Relaxed surfaces of WMo6 (R-3m)

Miller indices refer to the conventional cell with roughly a = 4.5 Å, c = 19.1 Å. A slab's termination, or an adsorbate's site, needn't be the most stable one. Unless it was free, the lattice is the bulk crystal's, which may come from another functional.

A (11-20) slab (30 Mo and 5 W atoms), relaxed in r2SCAN+D4:
35
Lattice="6.8519 0 0 -2.8946 7.15 0 0 0 23.647" pbc="T T F"
W 0 0 7.476
Mo 2.514 1.021 7.46
Mo 5.049 2.037 7.454
Mo 0.715 3.056 7.462
Mo 3.243 4.094 7.462
Mo -1.091 5.113 7.454
Mo 1.444 6.129 7.46
Mo 4.686 0.512 9.584
Mo 0.359 1.531 9.592
Mo 2.881 2.551 9.584
W -1.447 3.575 9.585
Mo 1.077 4.599 9.584
Mo 3.599 5.619 9.592
Mo -0.728 6.638 9.584
W 0 0 11.823
Mo 2.524 1.021 11.823
Mo 5.045 2.046 11.823
Mo 0.718 3.066 11.823
Mo 3.239 4.084 11.823
Mo -1.087 5.104 11.823
Mo 1.434 6.129 11.823
Mo 4.686 0.512 14.063
Mo 0.359 1.531 14.055
Mo 2.881 2.551 14.063
W -1.447 3.575 14.062
Mo 1.077 4.599 14.063
Mo 3.599 5.619 14.055
Mo -0.728 6.638 14.063
W 0 0 16.171
Mo 2.514 1.021 16.187
Mo 5.049 2.037 16.193
Mo 0.715 3.056 16.185
Mo 3.243 4.094 16.185
Mo -1.091 5.113 16.193
Mo 1.444 6.129 16.187

A (10-17) slab (30 Mo and 5 W atoms), relaxed in r2SCAN+D4:
35
Lattice="4.4535 0 0 -2.2267 11.0148 0 0 0 23.6375" pbc="T T F"
Mo 0 7.843 7.443
Mo 0 1.559 7.464
Mo 2.227 3.145 7.468
Mo 0 4.722 7.454
W 2.227 6.282 7.478
Mo 2.227 9.419 7.463
Mo 0 11.005 7.459
Mo 2.227 1.561 9.583
Mo 0 3.135 9.583
Mo 2.227 4.707 9.587
Mo 0 6.281 9.581
Mo 2.227 7.855 9.587
W 0 9.429 9.581
Mo 2.227 11.008 9.581
W 0 1.561 11.819
Mo 2.227 3.135 11.82
Mo 0 4.708 11.821
Mo 2.227 6.281 11.82
Mo 0 7.857 11.817
Mo 2.227 9.43 11.817
Mo 0 11.002 11.818
Mo 2.227 1.562 14.055
Mo 0 3.129 14.056
W 2.227 4.708 14.056
Mo 0 6.283 14.051
Mo 2.227 7.856 14.057
Mo 0 9.43 14.051
Mo 2.227 11.002 14.055
Mo 0 1.564 16.174
Mo 2.227 3.132 16.178
Mo 0 4.719 16.174
Mo 2.227 6.294 16.195
W 0 7.855 16.159
Mo 2.227 9.415 16.183
Mo 0 10.992 16.17

A (0001) slab (12 Mo and 2 W atoms), relaxed in r2SCAN+D4 with the first 6 atoms held:
14
Lattice="4.4535 0 0 -2.2267 3.8568 0 0 0 26.5362" pbc="T T F"
W 0 2.571 11
Mo 2.227 1.286 11.908
Mo 0 0 12.815
Mo 0 2.571 13.721
Mo 2.227 1.286 14.631
Mo 0 0 15.537
Mo 0 0 7.636
Mo 0 2.571 8.363
Mo 2.227 1.286 9.102
Mo 0 0 10.096
Mo 0 2.571 16.431
W 2.227 1.286 17.43
Mo 0 0 18.177
Mo 0 2.571 18.89

A (10-11) slab (24 Mo and 4 W atoms), relaxed in r2SCAN+D4:
28
Lattice="4.4535 0 0 -2.2267 6.48 0 0 0 29.3207" pbc="T T F"
Mo 2.227 1.5 7.654
Mo 0 5.325 8.077
Mo 0 2.628 8.542
W 2.227 6.455 8.991
Mo 2.227 3.832 9.443
Mo 2.227 1.155 10.066
Mo 0 4.972 10.584
Mo 0 2.287 11.135
Mo 2.227 6.104 11.692
Mo 2.227 3.443 12.229
W 2.227 0.764 12.798
Mo 0 4.571 13.322
Mo 0 1.911 13.863
Mo 2.227 5.712 14.393
Mo 2.227 3.063 14.927
Mo 2.227 0.384 15.458
Mo 0 4.205 15.999
W 0 1.531 16.523
Mo 2.227 5.333 17.091
Mo 2.227 2.672 17.629
Mo 2.227 0.008 18.186
Mo 0 3.804 18.737
Mo 0 1.14 19.254
Mo 2.227 4.944 19.877
W 2.227 2.321 20.33
Mo 0 6.147 20.778
Mo 0 3.451 21.244
Mo 0 0.796 21.667

A (0 1 -1 14) slab (48 Mo and 8 W atoms), relaxed in r2SCAN+D4:
56
Lattice="4.4535 0 0 0 19.0863 0 0 0 23.7262" pbc="T T F"
Mo 0 1.886 7.545
Mo 0 7.293 7.549
Mo 0 15.479 7.546
W 0 4.6 7.573
Mo 0 10.042 7.569
Mo 0 12.773 7.557
Mo 0 18.232 7.574
W 2.227 0.93 8.644
Mo 2.227 3.658 8.642
Mo 2.227 6.379 8.624
Mo 2.227 9.112 8.639
Mo 2.227 11.842 8.641
Mo 2.227 14.562 8.638
Mo 2.227 17.285 8.637
Mo 0 2.668 9.928
Mo 0 5.402 9.939
Mo 0 8.118 9.927
Mo 0 10.847 9.926
Mo 0 13.575 9.929
W 0 16.303 9.93
Mo 0 19.038 9.934
Mo 2.227 1.797 11.188
Mo 2.227 4.523 11.192
Mo 2.227 7.254 11.187
Mo 2.227 9.977 11.185
W 2.227 12.703 11.189
Mo 2.227 15.43 11.186
Mo 2.227 18.155 11.183
Mo 0 0.906 12.538
Mo 0 3.634 12.543
Mo 0 6.359 12.54
W 0 9.087 12.537
Mo 0 11.813 12.541
Mo 0 14.535 12.539
Mo 0 17.267 12.534
Mo 2.227 0.035 13.798
Mo 2.227 2.752 13.792
W 2.227 5.487 13.796
Mo 2.227 8.214 13.797
Mo 2.227 10.943 13.8
Mo 2.227 13.671 13.8
Mo 2.227 16.387 13.787
W 0 1.773 15.082
Mo 0 4.504 15.089
Mo 0 7.227 15.088
Mo 0 9.948 15.085
Mo 0 12.678 15.087
Mo 0 15.41 15.102
Mo 0 18.132 15.084
Mo 2.227 0.818 16.181
Mo 2.227 3.557 16.152
Mo 2.227 6.311 16.18
Mo 2.227 9.016 16.169
Mo 2.227 11.748 16.157
Mo 2.227 14.497 16.177
W 2.227 17.19 16.153

A (10-10) slab (48 Mo and 8 W atoms), relaxed in r2SCAN+D4:
56
Lattice="4.4535 0 0 0 19.0536 0 0 0 23.7393" pbc="T T F"
Mo 0 2.657 7.564
Mo 0 5.387 7.552
Mo 0 8.097 7.561
Mo 0 10.838 7.573
Mo 0 13.57 7.551
Mo 0 16.288 7.551
W 0 18.979 7.579
Mo 2.227 0.868 8.644
Mo 2.227 3.599 8.643
W 2.227 6.323 8.643
Mo 2.227 9.041 8.639
Mo 2.227 11.769 8.645
Mo 2.227 14.482 8.64
Mo 2.227 17.209 8.632
Mo 0 1.863 9.934
Mo 0 4.583 9.929
Mo 0 7.301 9.934
Mo 0 10.024 9.932
W 0 12.749 9.938
Mo 0 15.469 9.935
Mo 0 18.187 9.945
W 2.227 0.011 11.198
Mo 2.227 2.731 11.193
Mo 2.227 5.452 11.191
Mo 2.227 8.177 11.185
Mo 2.227 10.895 11.189
Mo 2.227 13.619 11.2
Mo 2.227 16.337 11.193
Mo 0 0.899 12.548
Mo 0 3.62 12.547
W 0 6.34 12.541
Mo 0 9.067 12.547
Mo 0 11.786 12.54
Mo 0 14.51 12.55
Mo 0 17.228 12.555
Mo 2.227 1.768 13.81
Mo 2.227 4.488 13.806
Mo 2.227 7.218 13.795
Mo 2.227 9.936 13.804
W 2.227 12.656 13.802
Mo 2.227 15.381 13.807
Mo 2.227 18.103 13.805
W 0 0.028 15.096
Mo 0 2.752 15.096
Mo 0 5.483 15.095
Mo 0 8.196 15.108
Mo 0 10.923 15.099
Mo 0 13.635 15.094
Mo 0 16.363 15.1
Mo 2.227 0.964 16.188
Mo 2.227 3.695 16.175
W 2.227 6.426 16.161
Mo 2.227 9.117 16.188
Mo 2.227 11.835 16.188
Mo 2.227 14.566 16.167
Mo 2.227 17.307 16.179

A (21-37) slab (48 Mo and 8 W atoms), relaxed in r2SCAN+D4:
56
Lattice="9.3068 0 0 -1.8479 9.1215 0 0 0 23.7366" pbc="T T F"
Mo 7.445 1.503 7.539
Mo 2.382 0.159 7.567
Mo 3.183 2.776 7.563
W 8.227 4.076 7.576
Mo 3.981 5.378 7.557
Mo -0.282 6.67 7.552
Mo 4.774 7.995 7.571
Mo 4.78 0.406 8.643
Mo 0.52 1.713 8.635
Mo 5.585 3.009 8.633
Mo 1.329 4.315 8.639
Mo 6.369 5.617 8.643
W 2.126 6.922 8.645
Mo 7.18 8.222 8.642
W 7.193 0.696 9.937
Mo 2.944 2 9.93
Mo 7.993 3.302 9.945
Mo 3.74 4.607 9.932
Mo -0.514 5.913 9.932
Mo 4.54 7.211 9.937
Mo 0.291 8.516 9.931
Mo 0.269 0.874 11.196
Mo 5.32 2.183 11.191
W 1.071 3.486 11.193
Mo 6.119 4.788 11.193
Mo 1.871 6.092 11.193
Mo 6.924 7.395 11.188
Mo 2.674 8.695 11.193
Mo 2.654 1.082 12.543
Mo 7.711 2.382 12.549
Mo 3.456 3.685 12.544
Mo -0.792 4.989 12.543
W 4.256 6.291 12.544
Mo 0.007 7.594 12.545
Mo 5.058 8.903 12.541
Mo 5.037 1.261 13.806
Mo 0.788 2.566 13.8
Mo 5.841 3.864 13.805
Mo 1.588 5.169 13.805
Mo 6.642 6.475 13.792
Mo 2.384 7.777 13.806
W 7.442 9.081 13.8
Mo 2.396 0.249 15.094
Mo 7.454 1.554 15.094
W 3.202 2.855 15.092
Mo 8.265 4.16 15.094
Mo 3.999 5.462 15.097
Mo -0.258 6.767 15.104
Mo 4.808 8.063 15.102
Mo 4.794 0.496 16.17
Mo 0.553 1.782 16.165
Mo 5.61 3.106 16.185
Mo 1.347 4.399 16.18
W 6.408 5.701 16.161
Mo 2.145 7.001 16.174
Mo 7.189 8.274 16.197

A (10-14) slab (24 Mo and 4 W atoms), relaxed in r2SCAN+D4 with the first 10 atoms held:
28
Lattice="4.4535 0 0 0 8.1721 0 0 0 26.3013" pbc="T T F"
Mo 2.227 1.515 11.223
Mo 0 3.028 11.652
Mo 2.227 4.542 12.081
Mo 0 6.058 12.507
Mo 2.227 7.571 12.936
Mo 0 0.912 13.365
W 2.227 2.427 13.793
Mo 0 3.942 14.221
Mo 2.227 5.455 14.649
Mo 0 6.969 15.078
Mo 0 4.351 7.571
W 2.227 5.76 7.967
Mo 0 7.317 8.35
Mo 2.227 0.611 8.727
Mo 0 2.186 9.116
Mo 2.227 3.613 9.476
Mo 0 5.168 9.924
Mo 2.227 6.658 10.37
W 0 0.014 10.792
Mo 2.227 0.303 15.51
Mo 0 1.826 15.936
Mo 2.227 3.317 16.375
W 0 4.862 16.834
Mo 2.227 6.305 17.187
Mo 0 7.86 17.565
Mo 2.227 1.16 17.932
Mo 0 2.722 18.351
Mo 2.227 4.164 18.714

A (01-12) slab (24 Mo and 4 W atoms), relaxed in r2SCAN+D4:
28
Lattice="4.4535 0 0 0 6.8519 0 0 0 28.5297" pbc="T T F"
Mo 0 5.139 7.552
Mo 2.227 2.885 8.064
Mo 0 0.589 8.48
W 2.227 5.374 8.885
Mo 0 3.256 9.343
Mo 2.227 1.088 9.885
Mo 0 5.774 10.473
Mo 2.227 3.606 10.971
Mo 0 1.444 11.476
Mo 2.227 6.123 11.951
W 0 3.951 12.476
Mo 2.227 1.789 12.982
Mo 0 6.48 13.517
Mo 2.227 4.316 14.018
Mo 0 2.151 14.511
Mo 2.227 6.839 15.013
Mo 0 4.679 15.548
W 2.227 2.516 16.054
Mo 0 0.344 16.579
Mo 2.227 5.023 17.054
Mo 0 2.861 17.558
Mo 2.227 0.693 18.056
Mo 0 5.379 18.645
Mo 2.227 3.212 19.187
W 0 1.093 19.645
Mo 2.227 5.878 20.049
Mo 0 3.582 20.466
Mo 2.227 1.328 20.978

A (02-21) slab (36 Mo and 6 W atoms), relaxed in r2SCAN+D4 with the first 16 atoms held:
42
Lattice="4.4535 0 0 -2.2267 12.7673 0 0 0 25.9776" pbc="T T F"
Mo 0 0.386 10.933
Mo 0 3.094 11.207
W 0 5.801 11.481
Mo 0 8.508 11.755
Mo 0 11.217 12.029
Mo 2.227 1.158 12.303
Mo 2.227 3.866 12.578
Mo 2.227 6.575 12.852
Mo 2.227 9.284 13.126
W 2.227 11.991 13.4
Mo 0 1.93 13.674
Mo 0 4.639 13.948
Mo 0 7.348 14.222
Mo 0 10.056 14.496
Mo 0 12.764 14.77
Mo 2.227 2.706 15.044
Mo 2.227 3.55 7.552
W 2.227 6.083 7.834
Mo 2.226 8.813 8.097
Mo 2.226 11.548 8.357
Mo -0.002 1.436 8.597
Mo -0.001 4.217 8.701
Mo -0.001 6.901 9.007
Mo 0 9.627 9.29
W 0 12.332 9.562
Mo 2.226 2.298 9.775
Mo 2.227 5.047 10.131
Mo 2.227 7.764 10.376
Mo 2.226 10.467 10.66
W 2.227 5.394 15.312
Mo 2.227 8.102 15.603
Mo 2.227 10.81 15.847
Mo 0 0.8 16.206
Mo 0 3.539 16.424
Mo 0 6.234 16.686
Mo 0.001 8.956 16.974
W 0 11.634 17.248
Mo 2.229 1.639 17.384
Mo 2.227 4.309 17.617
Mo 2.228 7.031 17.869
Mo 2.227 9.791 18.165
Mo 2.227 12.297 18.43

A (20-25) slab (36 Mo and 6 W atoms), relaxed in r2SCAN+D4:
42
Lattice="4.4535 0 0 -2.2267 14.2362 0 0 0 24.8175" pbc="T T F"
Mo 0 4.913 7.621
Mo 0 10.13 7.866
Mo 2.227 1.073 8.107
W 2.227 6.247 8.261
Mo 2.227 11.459 8.487
Mo 0 2.449 8.688
Mo 0 7.686 8.877
Mo 0 12.882 9.121
Mo 2.227 3.837 9.277
Mo 2.227 9.014 9.49
W 2.227 14.211 9.715
Mo 0 5.209 10.061
Mo 0 10.43 10.308
Mo 2.227 1.393 10.55
Mo 2.227 6.597 10.785
Mo 2.227 11.79 11.035
Mo 0 2.765 11.272
W 0 7.994 11.521
Mo 0 13.218 11.76
Mo 2.227 4.18 12.031
Mo 2.227 9.386 12.293
Mo 0 0.345 12.525
Mo 0 5.551 12.786
Mo 0 10.748 13.058
W 2.227 1.737 13.296
Mo 2.227 6.965 13.546
Mo 2.227 12.176 13.782
Mo 0 3.133 14.032
Mo 0 8.337 14.268
Mo 0 13.537 14.51
Mo 2.227 4.521 14.756
W 2.227 9.755 15.102
Mo 0 0.716 15.327
Mo 0 5.893 15.54
Mo 0 11.085 15.697
Mo 2.227 2.044 15.94
Mo 2.227 7.282 16.13
Mo 2.227 12.507 16.33
W 0 3.483 16.557
Mo 0 8.657 16.711
Mo 0 13.836 16.951
Mo 2.227 4.817 17.196

A (11-23) slab (30 Mo and 5 W atoms), relaxed in r2SCAN+D4:
35
Lattice="6.8519 0 0 1.4473 7.5767 0 0 0 24.9457" pbc="T T F"
Mo 2.904 4.661 7.589
Mo 3.287 2.062 7.887
Mo 5.086 6.888 8.085
W 5.383 4.263 8.375
Mo 5.753 1.589 8.642
Mo 7.504 6.445 8.904
Mo 1.085 3.74 9.147
Mo 1.437 1.038 9.457
Mo 3.231 5.931 9.725
Mo 3.608 3.221 10.096
W 3.956 0.54 10.371
Mo 5.754 5.422 10.672
Mo 6.127 2.726 10.956
Mo 6.482 0.041 11.252
Mo 1.433 4.934 11.561
Mo 1.784 2.249 11.866
Mo 3.588 7.157 12.177
W 3.957 4.48 12.473
Mo 4.327 1.802 12.769
Mo 6.131 6.71 13.08
Mo 6.482 4.025 13.385
Mo 6.837 1.341 13.694
Mo 1.787 6.233 13.99
Mo 2.161 3.537 14.274
W 2.511 0.842 14.574
Mo 4.307 5.738 14.85
Mo 4.684 3.028 15.221
Mo 5.03 0.345 15.489
Mo 6.829 5.219 15.798
Mo 7.263 2.514 16.041
Mo 2.161 7.37 16.304
W 2.531 4.696 16.57
Mo 2.828 2.071 16.86
Mo 4.627 6.897 17.059
Mo 5.011 4.298 17.357

A (01-18) slab (36 Mo and 6 W atoms), relaxed in r2SCAN+D4:
42
Lattice="4.4535 0 0 0 12.0879 0 0 0 26.6092" pbc="T T F"
Mo 0 5.804 7.615
Mo 2.227 10.299 7.829
Mo 0 3.102 8.091
W 2.227 7.822 8.353
Mo 0 0.461 8.648
Mo 2.227 5.13 8.814
Mo 0 9.818 9.062
Mo 2.227 2.484 9.35
Mo 0 7.16 9.674
Mo 2.227 11.838 9.905
W 0 4.436 10.261
Mo 2.227 9.165 10.589
Mo 0 1.772 10.83
Mo 2.227 6.506 11.151
Mo 0 11.225 11.441
Mo 2.227 3.845 11.717
Mo 0 8.585 12.021
W 2.227 1.201 12.273
Mo 0 5.916 12.578
Mo 2.227 10.637 12.857
Mo 0 3.248 13.14
Mo 2.227 7.967 13.469
Mo 0 0.579 13.752
Mo 2.227 5.3 14.031
W 0 10.015 14.336
Mo 2.227 2.63 14.588
Mo 0 7.371 14.892
Mo 2.227 12.078 15.168
Mo 0 4.71 15.458
Mo 2.227 9.444 15.78
Mo 0 2.051 16.021
W 2.227 6.78 16.348
Mo 0 11.466 16.704
Mo 2.227 4.055 16.935
Mo 0 8.732 17.26
Mo 2.227 1.398 17.548
Mo 0 6.086 17.795
Mo 2.227 10.755 17.962
W 0 3.394 18.256
Mo 2.227 8.114 18.518
Mo 0 0.917 18.78
Mo 2.227 5.412 18.994

A (11-26) slab (36 Mo and 6 W atoms), relaxed in r2SCAN+D4:
42
Lattice="7.7137 0 0 2.5712 7.757 0 0 0 25.4187" pbc="T T F"
Mo 7.774 6.654 7.584
Mo 3.925 3.174 7.81
Mo 2.503 7.357 8.063
W 6.36 3.901 8.31
Mo 2.508 0.376 8.522
Mo 8.93 4.67 8.719
Mo 5.122 1.146 8.905
Mo 3.827 5.364 9.167
Mo 7.678 1.896 9.412
Mo 6.419 6.161 9.68
W 2.591 2.633 9.923
Mo 9.05 6.889 10.254
Mo 5.181 3.398 10.527
Mo 3.895 7.643 10.752
Mo 7.748 4.136 11.02
Mo 3.883 0.632 11.286
Mo 2.596 4.867 11.534
W 6.449 1.371 11.782
Mo 5.144 5.624 12.052
Mo 1.293 2.112 12.308
Mo 7.716 6.365 12.584
Mo 3.855 2.844 12.835
Mo 2.564 7.096 13.11
Mo 6.426 3.584 13.367
W 2.551 0.08 13.636
Mo 8.974 4.341 13.884
Mo 5.116 0.819 14.133
Mo 3.823 5.072 14.399
Mo 7.675 1.565 14.667
Mo 6.389 5.811 14.892
Mo 2.521 2.319 15.164
W 8.98 6.575 15.496
Mo 5.152 3.047 15.739
Mo 3.892 7.312 16.006
Mo 7.744 3.844 16.251
Mo 3.877 0.305 16.513
Mo 2.64 4.538 16.699
Mo 6.491 1.075 16.897
W 5.211 5.308 17.109
Mo 1.354 1.851 17.355
Mo 7.645 6.034 17.608
Mo 3.797 2.555 17.835
